Relaxed structures: Fm-3m Rh(110) on R-3 TiNb3O6(10-11)

4 cells of Rh(110) on 1 of TiNb3O6(10-11), with [1-11] along [1-10-1]; the film is strained by +4.2% and −1.0% in the plane and −0.9% along its normal. The learned potential PET-MAD placed the film on the substrate, for up to three pairs of terminations. DFT then relaxed up to 6 Å on each side of the interface, with the rest of the substrate held and the rest of the film rigid, and the same atoms of each slab alone.

The interface (24 Nb, 48 O, 36 Rh and 8 Ti atoms), relaxed in r2SCAN+rVV10:
116
Lattice="6.6211 0 0 1.9035 6.3415 0 0 0 50.4" pbc="T T F"
O 1.625 0.918 7.478
O 4.371 2.261 7.923
Nb 2.299 2.566 8.237
O 7.024 3.34 8.479
Ti 5.228 3.79 8.68
O 3.219 4.379 8.849
O 5.484 5.669 8.948
Nb 1.663 0.123 9.25
Nb 4.212 1.126 9.705
O 6.366 0.586 9.846
Nb 7.215 2.46 10.44
O 5.064 3.034 10.392
Nb 3.054 3.518 10.83
O 7.782 4.29 11.144
O 3.457 5.619 11.317
O 4.437 0.357 11.64
Ti 8.093 6.026 11.772
Nb 2.516 1.01 11.885
O 0.473 1.513 12.264
O 3.21 2.823 12.732
O 8.212 5.673 13.609
O 2.437 0.65 14.081
Nb 0.383 1.143 14.435
Ti 3.346 2.489 14.572
O 5.096 1.821 14.658
O 1.324 2.892 15.015
O 3.626 4.232 15.204
Nb 1.692 5.005 15.531
Nb 4.238 6.041 15.915
O 6.368 5.482 16.048
O 3.15 1.599 16.474
Nb 5.28 1.039 16.607
Nb 1.205 2.076 16.991
O 5.891 2.848 17.318
O 1.573 4.189 17.507
Ti 6.172 4.591 17.95
O 4.422 5.259 17.864
Nb 2.513 5.938 18.087
O 5.178 0.088 18.441
O 1.306 1.407 18.913
O 6.308 4.258 19.79
O 2.437 5.576 20.262
Nb 7.004 6.068 20.616
O 3.193 0.405 20.839
Ti 1.442 1.073 20.753
O 6.041 1.475 21.197
O 1.723 2.816 21.385
Nb 6.409 3.589 21.712
Nb 2.335 4.625 22.096
O 4.464 4.066 22.23
O 1.246 0.182 22.655
Nb 5.28 5.965 22.788
Nb 5.922 0.66 23.173
O 3.988 1.432 23.5
O 6.291 2.773 23.688
O 2.518 3.843 24.046
Ti 4.268 3.175 24.131
Nb 7.231 4.522 24.269
O 5.178 5.014 24.623
O 7.927 6.332 25.095
O 4.404 2.841 25.972
O 7.132 4.161 26.465
Nb 5.086 4.657 26.783
Ti 8.051 6.032 26.935
O 3.176 5.362 26.974
O 4.108 0.101 27.32
O 6.423 1.415 27.592
Nb 4.452 2.198 27.907
O 2.55 2.743 28.293
Nb 7.051 3.206 28.318
O 7.836 5.151 28.814
Nb 3.31 4.591 28.924
Nb 5.859 5.65 29.296
O 2.03 0.054 29.696
O 4.345 1.348 29.885
O 7.305 2.487 30.266
Nb 5.305 3.118 30.563
Ti 2.436 1.642 30.714
O 3.248 3.548 30.716
O 5.94 4.931 31.109
Rh 5.111 1.155 32.521
Rh 7.31 2.612 32.477
Rh 2.745 4.333 32.538
Rh 4.901 5.941 32.535
Rh 0.774 0.303 33.725
Rh 2.903 1.932 33.718
Rh 5.007 3.506 33.769
Rh 7.156 5.076 33.791
Rh 7.26 2.695 35.02
Rh 5.137 1.118 35.072
Rh 2.762 4.3 35.082
Rh 4.915 5.872 35.089
Rh 0.759 0.339 36.416
Rh 2.881 1.921 36.422
Rh 5.014 3.491 36.424
Rh 7.155 5.083 36.422
Rh 5.132 1.126 37.734
Rh 7.263 2.712 37.734
Rh 2.774 4.297 37.734
Rh 4.905 5.883 37.734
Rh 0.756 0.333 39.016
Rh 2.887 1.919 39.016
Rh 5.018 3.504 39.016
Rh 7.149 5.09 39.016
Rh 5.136 1.127 40.371
Rh 7.267 2.713 40.371
Rh 2.778 4.298 40.371
Rh 4.909 5.884 40.371
Rh 0.759 0.332 41.726
Rh 2.89 1.917 41.726
Rh 5.021 3.503 41.726
Rh 7.152 5.088 41.726
Rh 5.136 1.121 42.89
Rh 7.267 2.706 42.89
Rh 2.777 4.292 42.89
Rh 4.908 5.877 42.89

The slab of R-3 TiNb3O6(10-11) alone (24 Nb, 48 O and 8 Ti atoms), relaxed in r2SCAN+rVV10:
80
Lattice="6.6211 0 0 1.9035 6.3415 0 0 0 38.4" pbc="T T F"
O 1.625 0.918 7.325
O 4.371 2.261 7.77
Nb 2.299 2.566 8.085
O 7.024 3.34 8.327
Ti 5.228 3.79 8.527
O 3.219 4.379 8.696
O 5.484 5.669 8.795
Nb 1.663 0.123 9.097
Nb 4.212 1.126 9.553
O 6.366 0.586 9.693
O 5.064 3.034 10.239
Nb 7.215 2.46 10.287
Nb 3.054 3.518 10.678
O 7.782 4.29 10.991
O 3.457 5.619 11.165
O 4.437 0.357 11.488
Ti 8.093 6.026 11.62
Nb 2.516 1.01 11.732
O 0.473 1.513 12.111
O 3.21 2.823 12.579
O 8.212 5.673 13.456
O 2.437 0.65 13.928
Nb 0.383 1.143 14.282
Ti 3.346 2.489 14.419
O 5.096 1.821 14.505
O 1.324 2.892 14.863
O 3.626 4.232 15.051
Nb 1.692 5.005 15.378
Nb 4.238 6.041 15.762
O 6.368 5.482 15.895
O 3.15 1.599 16.321
Nb 5.28 1.039 16.454
Nb 1.205 2.076 16.839
O 5.891 2.848 17.166
O 1.573 4.189 17.354
O 4.422 5.259 17.712
Ti 6.172 4.591 17.797
Nb 2.513 5.938 17.935
O 5.178 0.088 18.288
O 1.306 1.407 18.761
O 6.308 4.258 19.637
O 2.437 5.576 20.109
Nb 7.004 6.068 20.463
Ti 1.442 1.073 20.601
O 3.193 0.405 20.686
O 6.041 1.475 21.044
O 1.723 2.816 21.232
Nb 6.409 3.589 21.559
Nb 2.335 4.625 21.944
O 4.464 4.066 22.077
O 1.246 0.182 22.503
Nb 5.28 5.965 22.636
Nb 5.922 0.66 23.02
O 3.988 1.432 23.347
O 6.291 2.773 23.535
O 2.518 3.843 23.893
Ti 4.268 3.175 23.979
Nb 7.231 4.522 24.116
O 5.178 5.014 24.47
O 7.927 6.332 24.942
O 4.404 2.841 25.819
O 7.143 4.155 26.287
Nb 5.098 4.658 26.655
Ti 8.047 5.987 26.781
O 3.183 5.314 26.889
O 4.16 0.059 27.199
O 6.455 1.391 27.404
Nb 4.549 2.136 27.714
Nb 7.027 3.222 28.121
O 2.537 2.601 28.166
O 7.872 5.093 28.691
Nb 3.382 4.538 28.832
Nb 5.923 5.538 29.281
O 3.996 6.336 29.586
O 4.369 1.298 29.68
Ti 2.366 1.847 29.879
O 7.219 2.371 30.076
Nb 5.314 3.111 30.316
O 3.252 3.408 30.594
O 5.971 4.778 31.067

The strained slab of Fm-3m Rh(110) alone (36 Rh atoms), relaxed in r2SCAN+rVV10:
36
Lattice="6.6211 0 0 1.9035 6.3415 0 0 0 24" pbc="T T F"
Rh 5.135 1.136 6.842
Rh 7.267 2.721 6.842
Rh 2.777 4.307 6.842
Rh 4.908 5.892 6.842
Rh 0.759 0.344 8.012
Rh 2.89 1.929 8.012
Rh 5.021 3.515 8.012
Rh 7.152 5.1 8.011
Rh 5.135 1.137 9.364
Rh 7.266 2.723 9.364
Rh 2.776 4.308 9.364
Rh 4.907 5.893 9.364
Rh 0.759 0.344 10.703
Rh 2.89 1.93 10.703
Rh 5.021 3.515 10.703
Rh 7.152 5.1 10.703
Rh 5.135 1.137 12.01
Rh 7.266 2.722 12.01
Rh 2.776 4.308 12.01
Rh 4.907 5.893 12.01
Rh 0.758 0.344 13.293
Rh 2.889 1.929 13.293
Rh 5.02 3.515 13.293
Rh 7.152 5.1 13.293
Rh 5.138 1.138 14.648
Rh 7.27 2.723 14.648
Rh 2.78 4.309 14.648
Rh 4.911 5.894 14.648
Rh 0.761 0.342 16.003
Rh 2.892 1.928 16.003
Rh 5.023 3.513 16.003
Rh 7.154 5.099 16.003
Rh 5.138 1.132 17.166
Rh 7.269 2.717 17.166
Rh 2.779 4.302 17.166
Rh 4.911 5.888 17.166
